Relaxed structures from a DFT study of these cases:
- the reaction O-H* + Ru(EtCp)2 → O-Ru(EtCp)* + EtCpH (Ru(EtCp)2 = bis(ethylcyclopentadienyl)ruthenium) at a full inhibitor layer of (dimethylamino)trimethylsilane (bound by SiMe3(NMe2) + H* → SiC3H9* + C2H7N; 2.7 per nm²), less one molecule per cell, on amorphous Al2O3 with 7.2 OH per nm²
- bis(ethylcyclopentadienyl)ruthenium adsorbed on a full inhibitor layer of (dimethylamino)trimethylsilane (bound by SiMe3(NMe2) + H* → SiC3H9* + C2H7N; 2.7 per nm²), less one molecule per cell, on amorphous Al2O3 with 7.2 OH per nm²
- the reaction O-[C3H9Si]* + Ru(EtCp)2 → O-Ru(EtCp)* + [C3H9Si]EtCp (Ru(EtCp)2 = bis(ethylcyclopentadienyl)ruthenium) at a full inhibitor layer of (dimethylamino)trimethylsilane (bound by SiMe3(NMe2) + H* → SiC3H9* + C2H7N; 2.7 per nm²), less one molecule per cell, on amorphous Al2O3 with 7.2 OH per nm²
- the reaction O-H* + Ru(EtCp)2 → O-Ru(EtCp)* + EtCpH (Ru(EtCp)2 = bis(ethylcyclopentadienyl)ruthenium) at a full inhibitor layer of (dimethylamino)trimethylsilane (bound by SiMe3(NMe2) + H* → SiC3H9* + C2H7N; 2.7 per nm²) on amorphous Al2O3 with 7.2 OH per nm²
- bis(ethylcyclopentadienyl)ruthenium adsorbed on a full inhibitor layer of (dimethylamino)trimethylsilane (bound by SiMe3(NMe2) + H* → SiC3H9* + C2H7N; 2.7 per nm²) on amorphous Al2O3 with 7.2 OH per nm²
- the reaction O-[C3H9Si]* + Ru(EtCp)2 → O-Ru(EtCp)* + [C3H9Si]EtCp (Ru(EtCp)2 = bis(ethylcyclopentadienyl)ruthenium) at a full inhibitor layer of (dimethylamino)trimethylsilane (bound by SiMe3(NMe2) + H* → SiC3H9* + C2H7N; 2.7 per nm²) on amorphous Al2O3 with 7.2 OH per nm²

They can include metastable forms and reference structures, such as a clean host or a free molecule. Learned potentials proposed many of the starting structures, and made any amorphous part.

A slab (Al36C23H56O61RuSi3), relaxed in r2SCAN+rVV10 with the first 52 atoms held:
180
Lattice="10.3634 0 0 -0.0736 10.699 0 0 0 32.5" pbc="T T F"
H 0.559 4.656 6
H 9.607 0.713 6.199
H 5.632 10.403 6.731
O 0.467 5.129 6.829
O 9.748 10.666 6.761
H 9.216 6.821 7.071
O 5.081 10.394 7.52
H 5.85 3.325 7.611
H 1.074 0.032 7.696
O 8.667 6.339 7.703
O 9.895 2.857 7.856
O 7.309 9.059 7.923
O 7.394 1.112 8.008
O 5.21 2.731 8.013
O 2.407 3.369 8.13
Al 9.449 4.684 8.081
Al 1.776 5.05 8.104
O 2.843 6.349 8.106
Al 8.641 10.293 8.097
O 1.708 0.529 8.281
Al 1.059 2.227 8.485
Al 5.694 1.061 8.626
O 7.882 4.029 8.639
O 9.609 8.793 8.656
Al 8.473 2.212 8.85
Al 5.698 9.097 8.78
Al 8.071 7.672 8.858
O 3.776 9.044 9.201
Al 3.864 3.176 9.336
O 0.419 4.942 9.326
O 9.387 0.712 9.424
Al 3.141 7.388 9.432
O 4.031 1.361 9.509
O 6.329 7.542 9.528
Al 2.936 10.63 9.5
O 5.972 10.427 9.972
Al 6.879 4.149 10.114
O 0.801 2.328 10.245
O 5.134 4.168 10.174
Al 10.305 8.272 10.16
O 1.593 7.613 10.329
O 9.011 7.104 10.36
O 7.605 2.534 10.503
O 2.728 4.054 10.619
Al 0.226 0.58 10.739
O 4.096 6.629 10.674
Al 0.954 4.024 10.781
O 1.936 10.629 10.955
O 7.274 5.504 11.122
Al 5.875 6.843 11.183
O 9.971 9.604 11.252
Al 4.009 4.947 11.604
Al 5.879 10.123 11.638
Al 8.889 5.915 11.684
O 10.057 4.556 11.937
Al 8.004 1.822 12.094
Al 2.018 7.284 12.091
O 9.719 1.301 12.224
O 6.381 8.456 12.173
O 4.386 10.522 12.504
O 6.871 0.558 12.587
O 2.49 5.658 12.576
O 5.241 5.962 12.605
O 0.315 7.458 12.691
Al 2.545 10.41 12.715
O 4.523 3.565 12.758
Al 10.099 9.148 12.893
O 2.742 8.549 13.099
O 7.616 3.132 13.176
O 2.324 1.417 13.342
O 8.646 5.925 13.493
O 0.85 10.246 13.583
Al 0.344 1.234 13.757
Al 3.494 2.596 13.822
Al 6.005 3.326 13.795
Al 9.699 4.35 13.816
Al 7.092 8.536 13.84
O 8.838 8.602 13.945
Al 5.353 0.252 14.026
O 0.397 2.967 14.182
Al 2.292 5.362 14.322
Al 5.146 6.137 14.299
Al 9.997 7.051 14.427
O 5.052 1.913 14.5
O 0.566 5.52 14.542
H 1.286 3.269 14.571
O 6.523 7.145 14.722
O 2.709 3.769 14.831
O 6.592 9.975 14.781
O 6.053 4.723 14.918
O 3.531 6.576 14.868
O 3.829 10.024 14.916
O 9.364 1.067 15.023
Al 7.652 5.642 15.036
Al 2.898 8.326 14.973
O 8.646 4.153 15.337
O 1.066 7.999 15.259
Al 7.992 0.093 15.713
H 3.76 10.271 15.848
O 8.864 6.76 15.915
Al 8.775 2.529 16.062
H 0.927 10.378 16.05
H 8.553 7.626 16.246
H 0.993 7.938 16.221
O 7.363 1.552 16.437
H 6.247 7.427 16.842
O 3.179 8.425 16.77
O 8.546 9.518 16.759
H 0.907 5.451 16.911
H 0.768 1.054 17.143
C 0.823 10.673 17.096
H 5.217 6.051 17.285
H 5.504 10.393 17.291
H 5.633 2.004 17.434
H 2.04 4.199 17.383
O 9.646 2.835 17.557
C 5.599 7.019 17.617
H 1.738 10.373 17.604
C 1.28 4.885 17.769
Si 9.761 9.727 17.834
Si 4.275 8.289 17.946
H 3.271 0.984 18.005
H 9.962 7.229 17.974
H 6.96 4.136 18.124
C 5.281 2.691 18.203
H 1.166 8.01 18.162
C 5.277 9.858 18.217
H 8.411 5.777 18.347
C 0.104 8.088 18.408
H 2.095 2.171 18.477
Si 10.206 3.983 18.541
H 1.754 5.587 18.458
H 6.217 6.877 18.507
C 6.016 3.858 18.557
H 6.252 9.581 18.63
C 2.99 1.648 18.821
H 4.815 10.56 18.908
H 8.677 0.835 19.027
C 4.074 2.652 18.98
C 8.914 5.214 19.135
C 9.044 10.583 19.336
H 6.333 1.503 19.382
C 5.273 4.558 19.545
H 0.031 7.996 19.496
H 3.041 6.876 19.612
C 3.483 7.876 19.607
H 8.168 4.69 19.736
C 4.081 3.814 19.809
H 9.411 5.934 19.789
H 8.261 9.943 19.755
H 1.804 0.195 19.887
H 2.7 8.581 19.89
H 5.561 5.481 20.022
H 9.859 0.062 20.119
C 2.667 0.837 20.066
H 0.326 2.142 20.199
C 0.384 3.23 20.2
H 3.511 0.205 20.338
Ru 5.823 2.637 20.367
H 1.409 3.5 20.449
H 4.256 7.905 20.385
H 3.317 4.09 20.52
H 2.438 1.483 20.912
H 8.611 2.018 20.891
H 10.122 3.605 21.014
H 6.848 0.011 21.224
C 7.669 2.089 21.404
C 6.721 1.02 21.584
C 7.124 3.243 22.023
H 7.578 4.222 22.046
C 5.607 1.497 22.322
H 4.26 10.493 22.301
C 5.849 2.886 22.562
C 4.51 0.678 22.916
H 3.578 1.248 22.925
H 5.166 3.553 23.069
C 4.872 0.253 24.343
H 5.717 10.362 24.35
H 4.001 10.348 24.777
H 5.029 1.123 24.983

A slab (Al36C16H46O61RuSi3), relaxed in r2SCAN+rVV10 with the first 52 atoms held:
163
Lattice="10.3634 0 0 -0.0736 10.699 0 0 0 32.5" pbc="T T F"
H 0.559 4.656 6
H 9.607 0.713 6.199
H 5.632 10.403 6.731
O 0.467 5.129 6.829
O 9.748 10.666 6.761
H 9.216 6.821 7.071
O 5.081 10.394 7.52
H 5.85 3.325 7.611
H 1.074 0.032 7.696
O 8.667 6.339 7.703
O 9.895 2.857 7.856
O 7.309 9.059 7.923
O 7.394 1.112 8.008
O 5.21 2.731 8.013
O 2.407 3.369 8.13
Al 9.449 4.684 8.081
Al 1.776 5.05 8.104
O 2.843 6.349 8.106
Al 8.641 10.293 8.097
O 1.708 0.529 8.281
Al 1.059 2.227 8.485
Al 5.694 1.061 8.626
O 7.882 4.029 8.639
O 9.609 8.793 8.656
Al 8.473 2.212 8.85
Al 5.698 9.097 8.78
Al 8.071 7.672 8.858
O 3.776 9.044 9.201
Al 3.864 3.176 9.336
O 0.419 4.942 9.326
O 9.387 0.712 9.424
Al 3.141 7.388 9.432
O 4.031 1.361 9.509
O 6.329 7.542 9.528
Al 2.936 10.63 9.5
O 5.972 10.427 9.972
Al 6.879 4.149 10.114
O 0.801 2.328 10.245
O 5.134 4.168 10.174
Al 10.305 8.272 10.16
O 1.593 7.613 10.329
O 9.011 7.104 10.36
O 7.605 2.534 10.503
O 2.728 4.054 10.619
Al 0.226 0.58 10.739
O 4.096 6.629 10.674
Al 0.954 4.024 10.781
O 1.936 10.629 10.955
O 7.274 5.504 11.122
Al 5.875 6.843 11.183
O 9.971 9.604 11.252
Al 4.009 4.947 11.604
Al 5.888 10.119 11.642
Al 8.89 5.927 11.695
O 10.051 4.553 11.941
Al 8.017 1.816 12.086
Al 1.996 7.271 12.086
O 9.737 1.313 12.215
O 6.381 8.447 12.191
O 4.393 10.522 12.507
O 6.886 0.555 12.58
O 2.481 5.651 12.571
O 5.238 5.972 12.618
O 4.533 3.558 12.74
O 0.28 7.434 12.672
Al 2.551 10.401 12.694
Al 10.096 9.134 12.898
O 2.727 8.544 13.075
O 7.642 3.128 13.172
O 2.329 1.417 13.333
O 8.618 5.924 13.509
O 0.867 10.237 13.552
Al 0.387 1.222 13.727
Al 3.508 2.592 13.809
Al 6.019 3.331 13.765
Al 9.679 4.343 13.81
Al 7.075 8.508 13.87
Al 5.362 0.239 14.039
O 8.825 8.608 13.963
O 0.368 2.946 14.233
Al 2.276 5.359 14.32
Al 5.131 6.144 14.319
Al 9.97 7.037 14.443
O 5.078 1.914 14.483
O 0.55 5.51 14.528
H 1.263 3.26 14.603
O 2.71 3.763 14.806
O 6.497 7.146 14.808
O 6.626 9.984 14.784
O 6.046 4.715 14.903
O 3.502 6.585 14.86
Al 2.848 8.332 14.943
O 3.889 9.982 14.92
O 9.402 0.994 14.968
Al 7.643 5.624 15.075
O 0.997 8.034 15.198
O 8.639 4.126 15.341
Al 8.095 0.001 15.671
O 8.863 6.732 15.944
H 3.869 10.137 15.876
Al 8.946 2.495 15.982
H 0.884 8.186 16.145
H 8.563 7.582 16.318
O 7.521 1.491 16.468
H 4.828 3.439 16.627
O 2.994 8.493 16.721
O 8.56 9.492 16.808
H 0.84 5.584 17.078
H 2.139 4.386 17.172
H 5.514 6.434 17.209
O 9.969 2.663 17.359
H 6.033 9.078 17.371
H 0.7 0.602 17.463
H 3.975 5.623 17.526
C 4.989 3.115 17.641
H 1.317 9.669 17.63
C 1.368 4.903 17.751
H 3.586 1.384 17.857
C 4.65 6.397 17.881
Si 3.871 8.078 18.016
C 0.634 10.395 18.073
Ru 6.407 1.676 18.204
C 5.336 9.23 18.201
H 5.055 10.291 18.229
C 4.336 2.029 18.3
Si 9.266 9.754 18.265
H 6.617 4.47 18.381
Si 0.184 3.672 18.49
H 1.861 5.488 18.53
C 5.942 3.651 18.566
H 8.625 5.235 18.637
H 9.83 7.39 18.684
H 8.547 1.342 18.759
H 5.02 6.089 18.863
H 5.874 9.007 19.127
H 1.038 10.668 19.052
H 7.258 0.065 19.168
C 8.333 0.352 19.198
C 9.255 8.154 19.215
C 9.163 4.597 19.343
H 8.243 7.763 19.348
H 1.93 2.161 19.426
H 1.967 7.47 19.501
C 2.838 8.126 19.578
C 4.825 1.915 19.653
C 1.078 2.711 19.826
C 5.829 2.917 19.804
H 8.454 3.902 19.797
H 2.464 9.124 19.806
H 9.554 5.243 20.133
H 3.817 0.136 20.191
H 9.704 8.272 20.205
H 8.572 0.425 20.262
H 0.419 1.994 20.324
H 3.434 7.788 20.431
H 1.457 3.4 20.587
C 4.309 0.972 20.692
H 6.428 3.082 20.688
H 6.037 10.552 21.143
H 3.52 1.491 21.251
C 5.358 0.446 21.664
H 5.871 1.258 22.181
H 4.82 10.513 22.422

A slab (Al36C9H38O61Si3), relaxed in r2SCAN+rVV10 with the first 52 atoms held:
147
Lattice="10.3634 0 0 -0.0736 10.699 0 0 0 27.5" pbc="T T F"
H 0.559 4.656 6
H 9.607 0.713 6.199
H 5.632 10.403 6.731
O 0.467 5.129 6.829
O 9.748 10.666 6.761
H 9.216 6.821 7.071
O 5.081 10.394 7.52
H 5.85 3.325 7.611
H 1.074 0.032 7.696
O 8.667 6.339 7.703
O 9.895 2.857 7.856
O 7.309 9.059 7.923
O 7.394 1.112 8.008
O 5.21 2.731 8.013
O 2.407 3.369 8.13
Al 9.449 4.684 8.081
Al 1.776 5.05 8.104
O 2.843 6.349 8.106
Al 8.641 10.293 8.097
O 1.708 0.529 8.281
Al 1.059 2.227 8.485
Al 5.694 1.061 8.626
O 7.882 4.029 8.639
O 9.609 8.793 8.656
Al 8.473 2.212 8.85
Al 5.698 9.097 8.78
Al 8.071 7.672 8.858
O 3.776 9.044 9.201
Al 3.864 3.176 9.336
O 0.419 4.942 9.326
O 9.387 0.712 9.424
Al 3.141 7.388 9.432
O 4.031 1.361 9.509
O 6.329 7.542 9.528
Al 2.936 10.63 9.5
O 5.972 10.427 9.972
Al 6.879 4.149 10.114
O 0.801 2.328 10.245
O 5.134 4.168 10.174
Al 10.305 8.272 10.16
O 1.593 7.613 10.329
O 9.011 7.104 10.36
O 7.605 2.534 10.503
O 2.728 4.054 10.619
Al 0.226 0.58 10.739
O 4.096 6.629 10.674
Al 0.954 4.024 10.781
O 1.936 10.629 10.955
O 7.274 5.504 11.122
Al 5.875 6.843 11.183
O 9.971 9.604 11.252
Al 4.009 4.947 11.604
Al 5.878 10.118 11.639
Al 8.89 5.925 11.7
O 10.065 4.554 11.953
Al 8.002 1.815 12.093
Al 1.999 7.282 12.085
O 9.722 1.308 12.205
O 6.372 8.454 12.189
O 4.383 10.543 12.496
O 6.87 0.547 12.59
O 2.474 5.651 12.565
O 5.241 5.967 12.612
O 0.293 7.454 12.684
Al 2.548 10.397 12.701
O 4.486 3.603 12.812
Al 10.096 9.152 12.902
O 2.756 8.53 13.081
O 7.591 3.114 13.174
O 2.291 1.446 13.298
O 8.632 5.945 13.503
O 0.888 10.24 13.537
Al 0.367 1.227 13.721
Al 3.496 2.553 13.796
Al 6.005 3.344 13.815
Al 9.708 4.357 13.827
Al 7.078 8.524 13.865
Al 5.361 0.242 14.029
O 8.825 8.631 13.967
Al 2.262 5.4 14.303
Al 5.149 6.152 14.314
O 0.21 2.89 14.365
Al 9.97 7.061 14.449
O 5.047 1.913 14.502
O 0.559 5.528 14.539
O 2.576 3.715 14.808
O 6.507 7.153 14.78
O 6.602 9.985 14.803
O 9.41 0.846 14.947
H 1.617 3.345 14.852
O 6.037 4.729 14.932
O 3.513 6.547 14.86
O 3.829 10.038 14.891
Al 2.865 8.33 14.958
Al 7.652 5.642 15.088
O 1.02 8.031 15.215
O 8.641 4.172 15.334
Al 8.021 10.665 15.698
Al 9.222 2.526 15.759
H 3.759 10.278 15.826
O 8.867 6.766 15.934
H 0.938 8.099 16.177
O 7.586 1.621 16.275
H 8.562 7.599 16.341
O 3.064 8.428 16.708
O 8.438 9.502 16.902
H 6.988 1.881 16.977
H 0.655 5.567 17.075
O 10.11 2.593 17.23
H 6.243 7.959 17.217
H 5.228 10.652 17.437
H 2.083 4.622 17.531
H 1.2 9.663 17.561
H 0.571 0.592 17.663
H 5.323 6.514 17.691
C 1.129 5.018 17.892
C 5.542 7.555 17.949
Si 3.977 8.578 18.04
H 3.682 0.354 18.058
C 0.547 10.313 18.147
H 8.264 4.931 18.238
C 4.472 10.393 18.189
Si 9.198 9.617 18.365
Si 0.006 3.632 18.453
H 9.866 7.222 18.482
H 1.344 5.721 18.7
H 6.04 7.549 18.923
C 8.732 4.342 19.032
H 8.248 1.053 19.1
C 9.297 7.912 19.109
H 1.026 10.454 19.121
H 4.907 10.625 19.165
H 8.039 3.547 19.322
H 8.308 7.473 19.256
C 8.279 0.034 19.491
H 1.773 2.295 19.571
H 3.042 6.947 19.637
C 3.045 8.037 19.567
H 2.009 8.376 19.572
H 7.181 10.372 19.602
C 0.821 2.736 19.878
H 8.855 5.001 19.895
H 9.791 7.95 20.084
H 0.192 1.93 20.261
H 8.724 0.079 20.488
H 3.529 8.419 20.47
H 1.024 3.424 20.703

A slab (Al36C23H56O61RuSi3), relaxed in r2SCAN+rVV10 with the first 52 atoms held:
180
Lattice="10.3634 0 0 -0.0736 10.699 0 0 0 32.5" pbc="T T F"
H 0.559 4.656 6
H 9.607 0.713 6.199
H 5.632 10.403 6.731
O 0.467 5.129 6.829
O 9.748 10.666 6.761
H 9.216 6.821 7.071
O 5.081 10.394 7.52
H 5.85 3.325 7.611
H 1.074 0.032 7.696
O 8.667 6.339 7.703
O 9.895 2.857 7.856
O 7.309 9.059 7.923
O 7.394 1.112 8.008
O 5.21 2.731 8.013
O 2.407 3.369 8.13
Al 9.449 4.684 8.081
Al 1.776 5.05 8.104
O 2.843 6.349 8.106
Al 8.641 10.293 8.097
O 1.708 0.529 8.281
Al 1.059 2.227 8.485
Al 5.694 1.061 8.626
O 7.882 4.029 8.639
O 9.609 8.793 8.656
Al 8.473 2.212 8.85
Al 5.698 9.097 8.78
Al 8.071 7.672 8.858
O 3.776 9.044 9.201
Al 3.864 3.176 9.336
O 0.419 4.942 9.326
O 9.387 0.712 9.424
Al 3.141 7.388 9.432
O 4.031 1.361 9.509
O 6.329 7.542 9.528
Al 2.936 10.63 9.5
O 5.972 10.427 9.972
Al 6.879 4.149 10.114
O 0.801 2.328 10.245
O 5.134 4.168 10.174
Al 10.305 8.272 10.16
O 1.593 7.613 10.329
O 9.011 7.104 10.36
O 7.605 2.534 10.503
O 2.728 4.054 10.619
Al 0.226 0.58 10.739
O 4.096 6.629 10.674
Al 0.954 4.024 10.781
O 1.936 10.629 10.955
O 7.274 5.504 11.122
Al 5.875 6.843 11.183
O 9.971 9.604 11.252
Al 4.009 4.947 11.604
Al 5.881 10.117 11.639
Al 8.896 5.914 11.704
O 10.072 4.534 11.966
Al 8.007 1.812 12.091
Al 1.996 7.287 12.077
O 9.728 1.311 12.221
O 6.375 8.45 12.189
O 4.386 10.537 12.493
O 6.869 0.552 12.589
O 2.477 5.664 12.563
O 5.225 5.983 12.617
O 0.281 7.434 12.664
Al 2.549 10.403 12.698
O 4.509 3.589 12.762
Al 10.098 9.142 12.905
O 2.737 8.538 13.075
O 7.611 3.121 13.164
O 2.289 1.445 13.292
O 8.622 5.911 13.507
O 0.886 10.236 13.547
Al 3.503 2.561 13.744
Al 0.348 1.213 13.757
Al 6.011 3.326 13.785
Al 9.7 4.3 13.846
Al 7.076 8.507 13.866
Al 5.374 0.239 14.029
O 8.824 8.6 13.962
Al 2.249 5.427 14.292
Al 5.129 6.162 14.317
Al 9.944 7.03 14.419
O 5.036 1.913 14.47
O 0.238 2.862 14.45
O 0.546 5.505 14.554
O 2.596 3.745 14.745
H 1.634 3.36 14.821
O 6.497 7.144 14.798
O 6.618 9.969 14.795
O 6.012 4.716 14.884
O 3.491 6.585 14.885
O 3.837 10.031 14.879
O 9.414 0.811 15.001
Al 2.814 8.37 14.957
Al 7.629 5.591 15.089
O 0.978 8.016 15.177
O 8.648 4.131 15.341
H 3.722 10.312 15.8
Al 7.999 10.665 15.755
H 2.426 1.614 15.853
Al 9.213 2.484 15.895
O 8.839 6.746 15.912
H 0.874 8.128 16.134
O 7.464 1.609 16.198
H 8.502 7.579 16.281
O 2.888 8.59 16.725
C 2.444 1.606 16.927
H 6.996 1.775 17.021
H 7.079 3.881 16.99
H 10.043 5.037 16.98
O 8.352 9.563 17.041
H 5.695 9.862 17.037
H 5.698 7.061 17.169
H 0.822 0.164 17.379
O 9.716 2.374 17.53
H 4.014 3.099 17.504
H 7.246 5.575 17.492
H 4.239 6.137 17.513
C 1.638 0.768 17.745
H 2.2 5.479 17.659
H 10.296 7.268 17.666
H 4.582 0.236 17.813
C 3.273 2.37 17.807
C 6.924 4.578 17.806
C 4.875 6.949 17.876
C 5.052 9.992 17.91
H 5.856 4.628 18.006
C 0.094 4.828 17.953
Si 3.894 8.52 17.999
H 0.931 8.707 17.972
Ru 1.212 2.872 18.336
C 1.437 5.042 18.288
C 0.08 8.122 18.324
Si 8.89 9.118 18.529
H 7.959 1.571 18.797
H 5.294 6.646 18.835
H 5.709 10.083 18.776
H 7.501 7.065 18.899
C 1.993 0.948 19.103
C 3.023 1.939 19.16
H 6.308 2.143 19.163
C 9.636 4.654 19.223
Si 7.862 3.992 19.305
H 0.372 7.71 19.294
H 9.723 0.689 19.368
C 7.69 8.003 19.418
C 7.363 2.198 19.454
C 1.618 4.506 19.604
H 9.467 5.675 19.63
H 6.73 8.467 19.639
C 3.08 8.427 19.684
H 2.606 7.453 19.826
C 9.274 10.451 19.779
H 2.342 9.197 19.893
H 1.555 0.458 19.954
C 0.356 3.955 20.026
H 4.517 3.069 20.168
H 2.541 4.531 20.165
H 5.094 0.588 20.423
C 3.763 2.315 20.41
H 8.161 7.757 20.376
H 3.877 8.514 20.431
H 10.03 10.022 20.446
H 8.4 10.668 20.392
H 7.428 1.813 20.472
H 6.027 4.605 20.863
C 7.111 4.759 20.861
H 7.286 5.829 20.967
C 4.414 1.111 21.092
H 3.082 2.777 21.128
H 3.655 0.398 21.42
H 9.584 2.813 21.421
C 0.136 3.414 21.406
H 0.946 2.725 21.669
H 7.498 4.266 21.757
H 4.978 1.432 21.969
H 9.625 5.237 22.216
C 0.053 4.525 22.459
H 0.993 5.079 22.506
H 10.21 4.12 23.452

A slab (Al36C13H38O61RuSi2), relaxed in r2SCAN+rVV10 with the first 52 atoms held:
151
Lattice="10.3634 0 0 -0.0736 10.699 0 0 0 32.5" pbc="T T F"
H 0.559 4.656 6
H 9.607 0.713 6.199
H 5.632 10.403 6.731
O 0.467 5.129 6.829
O 9.748 10.666 6.761
H 9.216 6.821 7.071
O 5.081 10.394 7.52
H 5.85 3.325 7.611
H 1.074 0.032 7.696
O 8.667 6.339 7.703
O 9.895 2.857 7.856
O 7.309 9.059 7.923
O 7.394 1.112 8.008
O 5.21 2.731 8.013
O 2.407 3.369 8.13
Al 9.449 4.684 8.081
Al 1.776 5.05 8.104
O 2.843 6.349 8.106
Al 8.641 10.293 8.097
O 1.708 0.529 8.281
Al 1.059 2.227 8.485
Al 5.694 1.061 8.626
O 7.882 4.029 8.639
O 9.609 8.793 8.656
Al 8.473 2.212 8.85
Al 5.698 9.097 8.78
Al 8.071 7.672 8.858
O 3.776 9.044 9.201
Al 3.864 3.176 9.336
O 0.419 4.942 9.326
O 9.387 0.712 9.424
Al 3.141 7.388 9.432
O 4.031 1.361 9.509
O 6.329 7.542 9.528
Al 2.936 10.63 9.5
O 5.972 10.427 9.972
Al 6.879 4.149 10.114
O 0.801 2.328 10.245
O 5.134 4.168 10.174
Al 10.305 8.272 10.16
O 1.593 7.613 10.329
O 9.011 7.104 10.36
O 7.605 2.534 10.503
O 2.728 4.054 10.619
Al 0.226 0.58 10.739
O 4.096 6.629 10.674
Al 0.954 4.024 10.781
O 1.936 10.629 10.955
O 7.274 5.504 11.122
Al 5.875 6.843 11.183
O 9.971 9.604 11.252
Al 4.009 4.947 11.604
Al 5.87 10.121 11.639
Al 8.892 5.919 11.701
O 10.07 4.548 11.958
Al 8.002 1.811 12.091
Al 2.005 7.289 12.086
O 9.723 1.302 12.22
O 6.37 8.459 12.189
O 4.379 10.551 12.508
O 6.867 0.548 12.586
O 2.473 5.654 12.558
O 5.238 5.966 12.608
O 0.302 7.454 12.689
Al 2.544 10.399 12.698
O 4.489 3.596 12.792
Al 10.1 9.149 12.902
O 2.759 8.539 13.085
O 7.587 3.114 13.16
O 2.291 1.439 13.307
O 8.639 5.942 13.501
O 0.888 10.237 13.545
Al 0.361 1.221 13.749
Al 3.501 2.549 13.776
Al 6.006 3.35 13.798
Al 9.71 4.348 13.837
Al 7.088 8.54 13.863
Al 5.378 0.245 14.036
O 8.836 8.627 13.972
Al 2.26 5.402 14.291
Al 5.15 6.16 14.307
O 0.21 2.884 14.391
O 5.053 1.92 14.494
Al 9.977 7.056 14.454
O 0.562 5.522 14.553
O 2.592 3.722 14.787
O 3.51 6.55 14.848
O 6.512 7.161 14.758
O 6.633 10.005 14.802
H 1.641 3.346 14.874
O 6.03 4.732 14.916
O 3.887 10.005 14.922
O 9.437 0.834 15.017
Al 2.876 8.329 14.966
Al 7.65 5.637 15.079
O 1.033 8.031 15.226
O 8.616 4.158 15.316
Al 9.222 2.542 15.81
Al 8.034 10.65 15.755
O 8.859 6.762 15.928
H 3.89 10.17 15.877
H 0.942 8.072 16.19
H 8.533 7.612 16.285
O 7.627 1.591 16.372
H 3.612 2.176 16.581
O 3.099 8.424 16.728
O 8.346 9.402 16.915
H 1.914 10.693 16.905
H 7.066 1.837 17.111
H 4.699 5.943 17.125
H 6.102 7.032 17.093
O 10.061 2.81 17.303
C 3.164 1.831 17.501
H 5.734 3.31 17.511
H 6.024 9.716 17.557
C 2.31 0.683 17.673
C 5.228 6.727 17.67
H 0.946 9.013 17.923
H 0.12 7.437 17.984
Si 4.106 8.198 17.985
H 4.582 10.648 18.022
Ru 1.264 2.368 18.182
C 5.155 9.741 18.218
C 0.18 8.434 18.438
H 3.868 4.5 18.535
Si 8.836 9.175 18.473
C 5.691 3.352 18.603
H 5.58 6.298 18.607
C 3.372 2.441 18.784
H 9.322 0.897 18.907
H 6.371 4.142 18.925
H 7.93 6.897 18.867
H 6.053 2.407 19.018
C 1.985 0.611 19.074
C 4.251 3.619 19.053
H 5.522 9.827 19.244
C 8.791 0.083 19.408
C 7.861 7.862 19.375
H 7.742 0.375 19.513
H 2.562 6.982 19.525
H 6.811 8.093 19.534
H 0.538 8.272 19.456
H 1.263 10.588 19.542
C 3.239 7.835 19.601
C 2.649 1.684 19.739
H 2.681 8.687 19.987
H 4.222 3.847 20.121
H 4.006 7.583 20.34
H 8.326 7.738 20.358
H 9.128 10.686 20.418
H 2.563 1.926 20.788
